Relaxed structures from a DFT study of the etch step ClF3(g) → ClF2 (on 1 Ge) + F (on 1 Ge) (ClF3 breaking its Cl-F bond) on bare Ge(100), with buckled dimers (p(2×2))

They can include metastable forms, forms that only their symmetry keeps from distorting, and reference structures, such as a clean host or a free molecule. Many lattices were held, and may come from another functional. Learned potentials proposed many of the starting structures, and made any amorphous part.

A slab (1 Cl, 3 F, 56 Ge and 16 H atoms), relaxed in r2SCAN+rVV10 with the first 32 atoms held:
76
Lattice="11.3135 0 0 0 11.3135 0 0 0 27.5" pbc="T T F"
H 3.683 0.842 6.007
H 9.322 0.855 6
H 4.815 1.974 6.007
H 10.459 1.992 6
H 0.855 3.665 6
H 6.498 3.683 6.007
H 1.992 4.802 6
H 7.63 4.815 6.007
H 3.665 6.511 6
H 9.34 6.498 6.007
H 4.802 7.649 6
H 10.472 7.63 6.007
H 0.842 9.34 6.007
H 6.511 9.322 6
H 1.974 10.472 6.007
H 7.649 10.459 6
Ge 2.828 0 6.938
Ge 8.485 0 6.938
Ge 0 2.828 6.938
Ge 5.657 2.828 6.938
Ge 2.828 5.657 6.938
Ge 8.485 5.657 6.938
Ge 0 8.485 6.938
Ge 5.657 8.485 6.938
Ge 1.414 1.414 8.352
Ge 7.071 1.414 8.352
Ge 4.243 4.243 8.352
Ge 9.899 4.243 8.352
Ge 1.414 7.071 8.352
Ge 7.071 7.071 8.352
Ge 4.243 9.899 8.352
Ge 9.899 9.899 8.352
Ge 11.294 0.009 9.757
Ge 8.525 2.796 9.767
Ge 2.784 2.873 9.763
Ge 0.017 5.64 9.767
Ge 5.65 5.675 9.758
Ge 2.862 8.444 9.766
Ge 8.44 8.53 9.762
Ge 5.66 11.311 9.77
Ge 4.217 1.449 11.099
Ge 7.09 4.239 11.098
Ge 9.884 7.093 11.081
Ge 1.424 9.89 11.091
Ge 9.922 1.397 11.256
Ge 1.402 4.257 11.278
Ge 4.261 7.047 11.256
Ge 7.052 9.916 11.268
Ge 5.678 2.837 12.481
Ge 8.499 5.68 12.496
Ge 11.299 8.483 12.487
Ge 2.828 11.3 12.474
Ge 8.459 0.04 12.709
Ge 0.025 2.793 12.731
Ge 2.865 5.632 12.732
Ge 5.615 8.511 12.709
Ge 7.061 1.562 14.04
Ge 7.061 7.029 14.046
Ge 4.087 9.905 14.038
Ge 9.941 9.907 14.044
Ge 1.621 1.46 14.1
Ge 4.192 4.034 14.107
Ge 9.742 4.146 14.061
Ge 1.496 7.222 14.051
Ge 10.761 6.199 14.847
Ge 6.34 4.859 14.888
Ge 0.797 10.626 14.887
Ge 5.066 0.584 15.068
Ge 8.99 7.978 15.202
F 7.077 9.896 15.548
Ge 8.058 3.196 15.693
Ge 2.456 8.896 15.695
Ge 3.296 2.354 15.808
F 8.871 8.107 16.944
Cl 6.124 10.845 16.934
F 5.202 0.451 18.119

A slab (1 Cl, 3 F, 56 Ge and 18 H atoms), relaxed in r2SCAN+rVV10 with the first 32 atoms held:
78
Lattice="11.3135 0 0 0 11.3135 0 0 0 27.5" pbc="T T F"
H 3.683 0.842 6.007
H 9.322 0.855 6
H 4.815 1.974 6.007
H 10.459 1.992 6
H 0.855 3.665 6
H 6.498 3.683 6.007
H 1.992 4.802 6
H 7.63 4.815 6.007
H 3.665 6.511 6
H 9.34 6.498 6.007
H 4.802 7.648 6
H 10.472 7.63 6.007
H 0.842 9.34 6.007
H 6.511 9.322 6
H 1.974 10.472 6.007
H 7.648 10.459 6
Ge 2.828 0 6.938
Ge 8.485 0 6.938
Ge 0 2.828 6.938
Ge 5.657 2.828 6.938
Ge 2.828 5.657 6.938
Ge 8.485 5.657 6.938
Ge 0 8.485 6.938
Ge 5.657 8.485 6.938
Ge 1.414 1.414 8.352
Ge 7.071 1.414 8.352
Ge 4.243 4.243 8.352
Ge 9.899 4.243 8.352
Ge 1.414 7.071 8.352
Ge 7.071 7.071 8.352
Ge 4.243 9.899 8.352
Ge 9.899 9.899 8.352
Ge 11.297 0.014 9.751
Ge 8.519 2.797 9.767
Ge 2.789 2.868 9.763
Ge 0.009 5.648 9.776
Ge 5.642 5.673 9.751
Ge 2.861 8.45 9.766
Ge 8.457 8.513 9.769
Ge 5.675 11.296 9.767
Ge 4.228 1.432 11.085
Ge 7.087 4.254 11.086
Ge 9.883 7.088 11.125
Ge 1.403 9.883 11.085
Ge 9.924 1.397 11.255
Ge 1.404 4.252 11.277
Ge 4.261 7.046 11.256
Ge 7.069 9.902 11.271
Ge 5.689 2.824 12.448
Ge 2.834 11.284 12.444
Ge 8.505 5.623 12.503
Ge 0.033 8.467 12.504
Ge 8.495 0.01 12.715
Ge 11.294 2.834 12.735
Ge 2.822 5.676 12.735
Ge 5.649 8.475 12.715
Ge 1.513 1.366 14.033
Ge 7.125 1.593 14.017
Ge 4.286 4.143 14.036
Ge 4.064 9.847 14.012
Ge 9.766 4.239 14.094
Ge 7.135 7.028 14.074
Ge 1.416 7.203 14.093
Ge 9.938 9.836 14.076
Ge 6.436 4.862 14.927
Ge 0.79 10.531 14.932
Ge 5.198 0.458 14.987
Ge 3.429 2.224 15.315
Ge 10.876 6.094 15.257
Ge 9.107 7.861 15.278
F 6.997 9.944 15.65
Ge 8.128 3.177 15.713
Ge 2.486 8.839 15.715
H 11.182 5.789 16.734
H 3.071 2.583 16.769
F 8.795 8.172 16.976
Cl 6.041 10.917 16.993
F 5.079 0.588 18.089

A slab (1 Cl, 3 F, 56 Ge and 16 H atoms), relaxed in r2SCAN+rVV10 with the first 32 atoms held:
76
Lattice="11.3135 0 0 0 11.3135 0 0 0 27.5" pbc="T T F"
H 3.683 0.842 6.007
H 9.322 0.855 6
H 4.815 1.974 6.007
H 10.459 1.992 6
H 0.855 3.665 6
H 6.498 3.683 6.007
H 1.992 4.802 6
H 7.63 4.815 6.007
H 3.665 6.511 6
H 9.34 6.498 6.007
H 4.802 7.648 6
H 10.472 7.63 6.007
H 0.842 9.34 6.007
H 6.511 9.322 6
H 1.974 10.472 6.007
H 7.648 10.459 6
Ge 2.828 0 6.938
Ge 8.485 0 6.938
Ge 0 2.828 6.938
Ge 5.657 2.828 6.938
Ge 2.828 5.657 6.938
Ge 8.485 5.657 6.938
Ge 0 8.485 6.938
Ge 5.657 8.485 6.938
Ge 1.414 1.414 8.352
Ge 7.071 1.414 8.352
Ge 4.243 4.243 8.352
Ge 9.899 4.243 8.352
Ge 1.414 7.071 8.352
Ge 7.071 7.071 8.352
Ge 4.243 9.899 8.352
Ge 9.899 9.899 8.352
Ge 11.303 0.009 9.753
Ge 8.521 2.795 9.768
Ge 2.79 2.867 9.764
Ge 0.011 5.646 9.777
Ge 5.647 5.667 9.752
Ge 2.863 8.449 9.768
Ge 8.456 8.514 9.769
Ge 5.676 11.294 9.766
Ge 4.228 1.429 11.086
Ge 7.086 4.246 11.095
Ge 9.884 7.086 11.121
Ge 1.411 9.883 11.095
Ge 9.927 1.393 11.25
Ge 1.405 4.252 11.279
Ge 4.265 7.044 11.251
Ge 7.067 9.903 11.27
Ge 5.689 2.803 12.46
Ge 8.504 5.636 12.51
Ge 0.021 8.466 12.511
Ge 2.855 11.28 12.459
Ge 8.501 0.008 12.711
Ge 11.3 2.827 12.734
Ge 2.83 5.67 12.733
Ge 5.649 8.47 12.713
Ge 1.526 1.388 14.045
Ge 7.137 1.582 14.022
Ge 4.269 4.132 14.048
Ge 4.077 9.836 14.022
Ge 9.769 4.223 14.09
Ge 7.128 7.035 14.082
Ge 1.436 7.201 14.09
Ge 9.934 9.842 14.081
Ge 6.429 4.862 14.906
Ge 0.792 10.544 14.908
Ge 5.207 0.451 14.988
Ge 10.89 6.082 15.252
Ge 9.113 7.858 15.274
Ge 3.427 2.23 15.378
Ge 8.123 3.178 15.709
Ge 2.481 8.85 15.712
F 6.976 9.957 15.659
F 8.797 8.181 16.968
Cl 6.033 10.938 17.013
F 5.084 0.611 18.113
